Relaxed structures from a DFT study of Al substituting for Ru at the coincidence interface of RuAl(110) with N-terminated TiN(111)

They can include metastable forms and reference structures, such as a clean host or a free molecule. Learned potentials proposed many of the starting structures, and made any amorphous part.

A slab (Al79N84Ru77Ti63), relaxed in r2SCAN with the first 68 atoms held:
303
Lattice="-2.9827 8.4365 0 -17.8964 -4.2182 0 0 0 32.23" pbc="T T F"
Ti -1.321 0.802 12.336
Ti -6.276 -0.769 12.412
Ti -9.238 -0.168 12.442
Ti -15.205 1.019 12.412
Ti -4.257 1.421 12.355
Ti -18.213 1.636 12.414
Ti -8.235 4.855 12.425
Ti -11.225 5.445 12.398
Ti -3.301 6.458 12.401
Ti -11.24 -2.417 12.469
Ti -17.233 -1.185 12.519
Ti -12.188 0.432 12.473
Ti -7.21 2.055 12.483
Ti -10.185 2.658 12.524
Ti -13.209 3.204 12.53
Ti -16.2 3.789 12.487
Ti -5.223 4.242 12.515
Ti -19.212 4.401 12.464
Ti -6.272 7.06 12.455
Ti -14.247 -1.791 12.582
Ti -2.273 3.633 12.556
N -3.921 3.05 13.396
N -17.866 3.3 13.392
N -6.909 3.782 13.394
N -1.998 5.39 13.387
N -2.969 8.17 13.4
N -2.942 0.342 13.499
N -0.981 2.365 13.473
N -14.887 2.618 13.476
N -9.933 4.431 13.505
N -4.916 5.973 13.455
N -12.853 -2.908 13.636
N -15.898 -2.361 13.563
N -10.828 -0.698 13.597
N -16.986 0.495 13.564
N -5.899 0.877 13.577
N -8.864 1.602 13.601
N -11.845 2.06 13.577
N -12.892 4.904 13.593
N -7.933 -1.406 13.687
N -13.88 -0.031 13.684
N -7.905 6.545 13.69
Ru -12.301 -0.96 15.003
Ru -15.267 -0.964 15.062
Ru -9.402 -0.799 15.101
Ru -6.415 -0.804 15.058
Al -1.974 1.276 15.077
Ru -9.4 3.31 15.141
Ru -12.399 3.364 15.148
Al -10.833 5.459 15.139
Al -16.813 -3.007 15.232
Ru -18.279 -0.886 15.155
Al -13.861 1.266 15.199
Al -10.934 1.277 15.225
Ru -6.46 3.392 15.242
Ru -6.472 7.604 15.171
Al -13.825 -3.034 15.338
Al -16.813 1.253 15.299
Al -7.927 1.266 15.298
Al -4.974 1.277 15.258
Ru -18.278 3.332 15.291
Ru -3.528 3.348 15.3
Ru -15.349 3.351 15.258
Al -13.794 5.417 15.286
Al -1.943 5.439 15.27
Al -7.901 5.463 15.307
Al -4.966 5.511 15.307
Ru -3.383 7.598 15.253
N -15.862 -2.291 6.541
N -7.932 -1.292 6.541
N -2.956 0.321 6.501
N -16.857 0.518 6.537
N -5.947 0.921 6.521
N -8.925 1.518 6.55
N -0.954 2.532 6.513
N -3.948 3.133 6.51
N -17.85 3.334 6.535
N -6.937 3.728 6.523
N -9.92 4.326 6.541
N -1.95 5.341 6.513
N -4.942 5.94 6.507
N -7.933 6.54 6.518
N -2.943 8.157 6.506
N -12.888 -2.898 6.56
N -10.907 -0.689 6.56
N -13.879 -0.088 6.56
N -11.898 2.117 6.564
N -14.872 2.724 6.559
N -12.898 4.931 6.559
Ti -2.617 2.021 7.248
Ti -4.607 7.643 7.237
Ti -14.542 -3.408 7.305
Ti -17.524 -2.799 7.265
Ti -9.58 -1.805 7.302
Ti -12.555 -1.201 7.318
Ti -15.535 -0.595 7.3
Ti -4.616 -0.192 7.252
Ti -18.522 0.012 7.27
Ti -7.596 0.406 7.294
Ti -10.57 1.006 7.322
Ti -13.548 1.609 7.318
Ti -16.531 2.216 7.29
Ti -5.604 2.622 7.269
Ti -19.515 2.822 7.255
Ti -8.588 3.219 7.294
Ti -11.57 3.817 7.309
Ti -14.55 4.422 7.317
Ti -3.614 4.832 7.263
Ti -6.6 5.427 7.265
Ti -9.584 6.028 7.279
N -17.191 -1.181 8.83
N -6.275 -0.771 8.814
N -9.256 -0.168 8.844
N -1.297 0.831 8.792
N -4.285 1.433 8.798
N -18.181 1.626 8.824
N -7.264 2.036 8.829
N -2.278 3.647 8.799
N -16.194 3.842 8.846
N -5.275 4.247 8.796
N -19.182 4.445 8.815
N -8.261 4.843 8.814
N -11.241 5.444 8.837
N -3.276 6.45 8.797
N -6.273 7.054 8.796
N -11.236 -2.388 8.858
N -14.208 -1.79 8.858
N -12.23 0.42 8.861
N -15.201 1.017 8.852
N -10.243 2.634 8.852
N -13.215 3.235 8.858
Ti -2.968 0.285 9.873
Ti -16.838 0.489 9.937
Ti -5.959 0.9 9.932
Ti -0.97 2.509 9.913
Ti -3.957 3.105 9.933
Ti -17.835 3.294 9.937
Ti -9.91 4.327 9.945
Ti -1.952 5.312 9.923
Ti -4.971 5.922 9.926
Ti -7.962 6.53 9.938
Ti -2.923 8.119 9.873
Ti -12.879 -2.907 9.996
Ti -15.857 -2.313 9.978
Ti -7.938 -1.312 9.962
Ti -10.869 -0.714 9.985
Ti -13.838 -0.126 9.98
Ti -8.911 1.513 9.996
Ti -11.892 2.108 9.994
Ti -14.867 2.702 9.97
Ti -6.926 3.719 9.95
Ti -12.897 4.931 9.97
N -17.523 -2.856 11.131
N -2.616 1.968 11.119
N -19.529 2.787 11.119
N -3.614 4.774 11.133
N -6.596 5.405 11.148
N -4.628 7.589 11.109
N -9.574 -1.838 11.206
N -12.559 -1.253 11.249
N -15.541 -0.675 11.231
N -4.615 -0.252 11.157
N -18.524 -0.066 11.171
N -7.584 0.371 11.21
N -10.566 0.978 11.226
N -13.549 1.544 11.21
N -16.536 2.158 11.172
N -5.601 2.583 11.156
N -8.591 3.196 11.189
N -11.568 3.766 11.205
N -14.531 4.357 11.219
N -17.51 4.993 11.196
N -9.571 6.003 11.164
Ru -12.37 1.204 17.229
Ru -0.47 1.229 17.233
Ru -3.413 1.262 17.246
Ru -9.418 5.471 17.229
Ru -15.367 -2.989 17.288
Al -16.83 -0.885 17.311
Al -13.864 -0.89 17.311
Al -10.89 -0.873 17.329
Al -7.873 -0.867 17.348
Al -4.925 -0.86 17.343
Ru -18.327 1.232 17.277
Ru -15.321 1.203 17.253
Ru -9.407 1.206 17.278
Ru -6.419 1.233 17.289
Al -13.823 3.343 17.315
Al -10.875 3.338 17.274
Al -7.937 3.342 17.343
Al -1.893 3.352 17.338
Ru -3.437 5.447 17.285
Ru -15.322 5.472 17.302
Ru -12.343 5.486 17.255
Ru -6.436 5.463 17.316
Al -4.968 7.565 17.326
Al -19.857 3.339 17.375
Al -16.818 3.342 17.386
Al -4.947 3.353 17.418
Al -16.868 -2.985 19.392
Al -13.857 -2.985 19.414
Ru -18.329 -0.871 19.418
Ru -15.356 -0.876 19.406
Ru -12.371 -0.874 19.416
Ru -9.393 -0.875 19.428
Ru -6.406 -0.868 19.428
Al -19.822 1.241 19.401
Al -16.837 1.24 19.403
Al -13.856 1.234 19.397
Al -10.889 1.233 19.4
Al -7.907 1.234 19.417
Al -4.908 1.244 19.401
Al -1.937 1.242 19.389
Ru -15.335 3.346 19.422
Ru -12.361 3.34 19.388
Ru -9.406 3.343 19.404
Ru -6.432 3.339 19.444
Ru -3.416 3.345 19.441
Ru -18.338 3.353 19.436
Al -13.838 5.451 19.421
Al -10.884 5.457 19.394
Al -7.92 5.457 19.409
Al -4.929 5.451 19.419
Ru -6.411 7.573 19.426
Ru -3.445 7.568 19.426
Ru -15.355 -2.977 21.524
Al -16.846 -0.869 21.525
Al -13.866 -0.874 21.519
Al -10.879 -0.876 21.529
Al -7.899 -0.866 21.532
Al -4.913 -0.871 21.54
Ru -18.339 1.242 21.54
Ru -15.355 1.238 21.531
Ru -12.377 1.23 21.523
Ru -9.393 1.232 21.526
Ru -6.402 1.234 21.529
Ru -3.43 1.246 21.525
Ru -0.449 1.244 21.521
Al -16.84 3.348 21.523
Al -13.849 3.344 21.518
Al -10.888 3.336 21.516
Al -7.909 3.345 21.535
Al -1.928 3.349 21.533
Al -19.835 3.356 21.523
Al -4.925 3.353 21.536
Ru -15.347 5.454 21.537
Ru -12.362 5.453 21.546
Ru -9.415 5.453 21.513
Ru -6.416 5.457 21.537
Ru -3.408 5.461 21.51
Al -4.928 7.568 21.538
Al -16.847 -2.971 23.619
Al -13.867 -2.982 23.635
Ru -18.337 -0.862 23.622
Ru -15.352 -0.867 23.616
Ru -12.377 -0.877 23.618
Ru -9.39 -0.877 23.625
Ru -6.403 -0.865 23.625
Al -16.854 1.245 23.65
Al -13.859 1.24 23.637
Al -10.886 1.23 23.623
Al -7.9 1.234 23.631
Al -1.934 1.246 23.632
Ru -15.351 3.347 23.617
Ru -12.366 3.344 23.619
Ru -9.394 3.336 23.618
Ru -3.432 3.347 23.62
Ru -18.343 3.351 23.618
Al -7.957 5.456 23.554
Al -4.866 5.459 23.551
Ru -3.426 7.578 23.618
Al -4.918 1.241 23.652
Ru -6.415 3.388 23.691
Al -13.852 5.451 23.656
Al -10.855 5.455 23.675
Al -1.961 5.46 23.665
Ru -6.406 7.53 23.694
Ru -15.376 -2.974 25.72
Ru -18.306 -2.915 25.723
Al -13.866 -0.869 25.706
Al -10.9 -0.913 25.707
Al -7.879 -0.915 25.719
Al -16.831 -0.823 25.704
Al -4.964 -0.756 25.729
Ru -12.356 1.236 25.725
Ru -9.424 1.176 25.725
Ru -6.448 1.232 25.743
Ru -18.365 1.256 25.739
Ru -15.35 1.261 25.729
Ru -3.384 1.25 25.742
Al -7.988 3.235 25.714
Al -4.87 3.237 25.723
Al -19.862 3.334 25.706
Al -16.862 3.352 25.703
Al -13.847 3.35 25.705
Al -10.852 3.364 25.709
Al -1.952 3.398 25.713
Ru -15.363 5.441 25.73
Ru -12.346 5.446 25.747
Al -4.83 7.681 25.717
Ru -9.205 5.459 25.765
Al -6.409 5.456 25.816
Ru -3.612 5.458 25.76

A slab (Al78N84Ru78Ti63), relaxed in r2SCAN with the first 68 atoms held:
303
Lattice="-2.9827 8.4365 0 -17.8964 -4.2182 0 0 0 32.23" pbc="T T F"
Ti -1.321 0.802 12.336
Ti -6.276 -0.769 12.412
Ti -9.238 -0.168 12.442
Ti -15.205 1.019 12.412
Ti -4.257 1.421 12.355
Ti -18.213 1.636 12.414
Ti -8.235 4.855 12.425
Ti -11.225 5.445 12.398
Ti -3.301 6.458 12.401
Ti -11.24 -2.417 12.469
Ti -17.233 -1.185 12.519
Ti -12.188 0.432 12.473
Ti -7.21 2.055 12.483
Ti -10.185 2.658 12.524
Ti -13.209 3.204 12.53
Ti -16.2 3.789 12.487
Ti -5.223 4.242 12.515
Ti -19.212 4.401 12.464
Ti -6.272 7.06 12.455
Ti -14.247 -1.791 12.582
Ti -2.273 3.633 12.556
N -3.921 3.05 13.396
N -17.866 3.3 13.392
N -6.909 3.782 13.394
N -1.998 5.39 13.387
N -2.969 8.17 13.4
N -2.942 0.342 13.499
N -0.981 2.365 13.473
N -14.887 2.618 13.476
N -9.933 4.431 13.505
N -4.916 5.973 13.455
N -12.853 -2.908 13.636
N -15.898 -2.361 13.563
N -10.828 -0.698 13.597
N -16.986 0.495 13.564
N -5.899 0.877 13.577
N -8.864 1.602 13.601
N -11.845 2.06 13.577
N -12.892 4.904 13.593
N -7.933 -1.406 13.687
N -13.88 -0.031 13.684
N -7.905 6.545 13.69
Ru -12.301 -0.96 15.003
Ru -15.267 -0.964 15.062
Ru -9.402 -0.799 15.101
Ru -6.415 -0.804 15.058
Al -1.974 1.276 15.077
Ru -9.4 3.31 15.141
Ru -12.399 3.364 15.148
Al -10.833 5.459 15.139
Al -16.813 -3.007 15.232
Ru -18.279 -0.886 15.155
Al -13.861 1.266 15.199
Al -10.934 1.277 15.225
Ru -6.46 3.392 15.242
Ru -6.472 7.604 15.171
Al -13.825 -3.034 15.338
Al -16.813 1.253 15.299
Al -7.927 1.266 15.298
Al -4.974 1.277 15.258
Ru -18.278 3.332 15.291
Ru -3.528 3.348 15.3
Ru -15.349 3.351 15.258
Al -13.794 5.417 15.286
Al -1.943 5.439 15.27
Al -7.901 5.463 15.307
Al -4.966 5.511 15.307
Ru -3.383 7.598 15.253
N -15.862 -2.291 6.54
N -7.933 -1.292 6.541
N -2.956 0.322 6.501
N -16.856 0.519 6.537
N -5.947 0.922 6.521
N -8.925 1.519 6.55
N -0.954 2.533 6.513
N -3.948 3.135 6.51
N -17.85 3.335 6.534
N -6.937 3.729 6.523
N -9.92 4.327 6.541
N -1.95 5.342 6.513
N -4.942 5.942 6.506
N -7.933 6.541 6.518
N -2.943 8.158 6.506
N -12.888 -2.898 6.559
N -10.907 -0.689 6.56
N -13.879 -0.087 6.559
N -11.898 2.117 6.564
N -14.872 2.725 6.559
N -12.898 4.932 6.558
Ti -2.617 2.022 7.248
Ti -4.607 7.644 7.237
Ti -14.541 -3.407 7.305
Ti -17.523 -2.798 7.265
Ti -9.58 -1.804 7.302
Ti -12.555 -1.2 7.317
Ti -15.535 -0.594 7.3
Ti -4.616 -0.191 7.252
Ti -18.522 0.013 7.269
Ti -7.596 0.407 7.294
Ti -10.57 1.007 7.322
Ti -13.548 1.61 7.317
Ti -16.531 2.217 7.29
Ti -5.604 2.623 7.269
Ti -19.515 2.823 7.255
Ti -8.588 3.22 7.293
Ti -11.57 3.818 7.309
Ti -14.55 4.423 7.317
Ti -3.614 4.833 7.263
Ti -6.6 5.428 7.265
Ti -9.584 6.028 7.278
N -17.191 -1.181 8.83
N -6.275 -0.77 8.815
N -9.256 -0.167 8.844
N -1.297 0.831 8.792
N -4.285 1.434 8.798
N -18.181 1.627 8.824
N -7.264 2.037 8.829
N -2.278 3.647 8.799
N -16.194 3.843 8.845
N -5.276 4.248 8.796
N -19.182 4.446 8.815
N -8.261 4.844 8.814
N -11.241 5.444 8.837
N -3.276 6.451 8.797
N -6.273 7.054 8.796
N -11.236 -2.387 8.858
N -14.208 -1.789 8.858
N -12.23 0.421 8.861
N -15.201 1.018 8.852
N -10.243 2.635 8.852
N -13.215 3.235 8.858
Ti -2.968 0.286 9.873
Ti -16.838 0.49 9.937
Ti -5.959 0.901 9.931
Ti -0.97 2.51 9.912
Ti -3.957 3.106 9.932
Ti -17.835 3.295 9.937
Ti -9.91 4.327 9.944
Ti -1.953 5.313 9.922
Ti -4.971 5.923 9.926
Ti -7.962 6.531 9.937
Ti -2.923 8.12 9.873
Ti -12.879 -2.907 9.996
Ti -15.856 -2.312 9.978
Ti -7.937 -1.311 9.962
Ti -10.869 -0.714 9.985
Ti -13.838 -0.125 9.98
Ti -8.911 1.514 9.995
Ti -11.892 2.108 9.994
Ti -14.867 2.703 9.97
Ti -6.925 3.719 9.95
Ti -12.897 4.932 9.969
N -17.524 -2.855 11.131
N -2.616 1.968 11.119
N -19.529 2.788 11.119
N -3.614 4.775 11.133
N -6.596 5.405 11.148
N -4.628 7.59 11.109
N -9.574 -1.838 11.206
N -12.56 -1.253 11.249
N -15.541 -0.674 11.231
N -4.615 -0.252 11.157
N -18.524 -0.066 11.171
N -7.584 0.371 11.21
N -10.566 0.978 11.226
N -13.549 1.545 11.211
N -16.536 2.159 11.172
N -5.601 2.583 11.156
N -8.591 3.196 11.189
N -11.568 3.767 11.205
N -14.53 4.357 11.219
N -17.51 4.994 11.196
N -9.571 6.003 11.164
Ru -12.37 1.202 17.228
Ru -0.471 1.228 17.235
Ru -3.415 1.259 17.25
Ru -9.419 5.467 17.227
Ru -15.367 -2.992 17.287
Al -16.83 -0.888 17.312
Al -13.864 -0.892 17.309
Al -10.889 -0.876 17.329
Al -7.874 -0.869 17.346
Al -4.926 -0.863 17.34
Ru -18.328 1.23 17.277
Ru -15.32 1.201 17.251
Ru -9.407 1.204 17.278
Ru -6.418 1.232 17.291
Al -13.822 3.342 17.315
Al -10.877 3.336 17.274
Al -7.936 3.34 17.343
Al -1.893 3.35 17.334
Ru -3.436 5.449 17.285
Ru -15.323 5.47 17.3
Ru -12.342 5.484 17.255
Ru -6.437 5.461 17.318
Al -4.968 7.564 17.326
Al -19.857 3.337 17.374
Al -16.819 3.34 17.385
Al -4.946 3.353 17.416
Al -16.867 -2.988 19.392
Al -13.862 -2.989 19.412
Ru -18.333 -0.876 19.416
Ru -15.354 -0.88 19.405
Ru -12.373 -0.877 19.414
Ru -9.391 -0.877 19.427
Ru -6.407 -0.871 19.426
Al -16.835 1.235 19.396
Al -13.853 1.232 19.395
Al -10.891 1.229 19.4
Al -7.911 1.232 19.417
Al -4.907 1.241 19.405
Al -1.936 1.236 19.39
Ru -18.341 3.347 19.435
Ru -15.335 3.343 19.418
Ru -12.359 3.339 19.388
Ru -9.408 3.339 19.404
Ru -6.431 3.337 19.446
Ru -3.414 3.342 19.438
Al -13.84 5.449 19.413
Al -4.924 5.448 19.418
Al -10.877 5.454 19.404
Al -7.927 5.451 19.407
Al -1.934 5.456 19.411
Ru -6.414 7.566 19.427
Ru -3.444 7.565 19.427
Ru -15.36 -2.987 21.526
Al -16.843 -0.877 21.523
Al -13.866 -0.88 21.522
Al -10.883 -0.879 21.526
Al -7.901 -0.874 21.53
Al -4.919 -0.872 21.535
Ru -18.333 1.233 21.525
Ru -15.351 1.232 21.523
Ru -12.373 1.229 21.526
Ru -9.397 1.231 21.531
Ru -6.41 1.234 21.534
Ru -3.423 1.238 21.531
Ru -0.445 1.234 21.526
Al -19.836 3.34 21.525
Al -16.839 3.342 21.519
Al -13.851 3.34 21.514
Al -10.887 3.341 21.518
Al -7.918 3.342 21.531
Al -4.919 3.344 21.529
Al -1.928 3.346 21.531
Ru -15.351 5.45 21.529
Ru -12.369 5.451 21.532
Ru -9.395 5.453 21.535
Ru -6.417 5.451 21.532
Ru -3.429 5.452 21.532
Al -4.923 7.561 21.534
Al -16.848 -2.985 23.631
Al -13.865 -2.986 23.628
Ru -18.337 -0.876 23.622
Ru -15.355 -0.878 23.619
Ru -12.375 -0.879 23.621
Ru -9.393 -0.876 23.626
Ru -6.41 -0.873 23.628
Al -16.844 1.232 23.629
Al -13.863 1.231 23.631
Al -10.886 1.232 23.635
Al -7.904 1.233 23.636
Al -4.918 1.234 23.636
Al -1.933 1.234 23.636
Ru -18.337 3.341 23.618
Ru -15.352 3.341 23.616
Ru -12.374 3.341 23.619
Ru -9.397 3.341 23.625
Ru -6.413 3.342 23.625
Ru -3.427 3.344 23.624
Al -13.863 5.45 23.634
Al -10.883 5.452 23.64
Al -7.904 5.452 23.64
Al -4.921 5.452 23.634
Al -1.932 5.451 23.629
Ru -6.41 7.563 23.627
Ru -3.425 7.56 23.623
Ru -15.357 -2.986 25.723
Al -16.845 -0.874 25.707
Al -13.867 -0.876 25.707
Al -10.886 -0.877 25.71
Al -7.902 -0.876 25.713
Al -4.918 -0.879 25.713
Ru -18.336 1.235 25.723
Ru -15.355 1.237 25.724
Ru -12.376 1.232 25.728
Ru -9.394 1.231 25.731
Ru -6.408 1.233 25.729
Ru -3.426 1.233 25.729
Ru -0.441 1.233 25.728
Al -19.829 3.341 25.706
Al -16.846 3.342 25.703
Al -13.865 3.344 25.705
Al -10.887 3.341 25.71
Al -7.903 3.34 25.711
Al -4.917 3.342 25.709
Al -1.932 3.343 25.708
Ru -9.395 5.449 25.734
Ru -6.409 5.447 25.731
Ru -15.36 5.45 25.724
Ru -12.376 5.453 25.731
Ru -3.424 5.45 25.725
Al -4.916 7.559 25.711
